Relaxed crystal structures

AlPO4 (I-4), relaxed in HSE06:
{"group": "I-4", "cell": {"a": 5.066, "c": 7.405}, "sites": [["Al", "2a", 0, 0, 0], ["P", "2c", 0, 0.5, 0.25], ["O", "8g", 0.087, 0.269, 0.1325]]}

BPO4 (Cm), relaxed in HSE06:
{"group": "Cm", "cell": {"a": 7.774, "b": 4.81, "c": 4.469, "beta": 125.25}, "sites": [["B", "2a", 0, 0, 0], ["P", "2a", 0.2521, 0, 0.7507], ["O", "2a", 0.1976, 0, 0.0286], ["O", "2a", 0.0466, 0, 0.3648], ["O", "4b", 0.8791, 0.2446, 0.7954]]}

AlPO4 (Cmmm), relaxed in HSE06:
{"group": "Cmmm", "cell": {"a": 6.221, "b": 5.775, "c": 2.67}, "sites": [["Al", "2a", 0, 0, 0], ["P", "2c", 0.5, 0, 0.5], ["O", "4g", 0.3203, 0, 0], ["O", "4j", 0, 0.2123, 0.5]]}
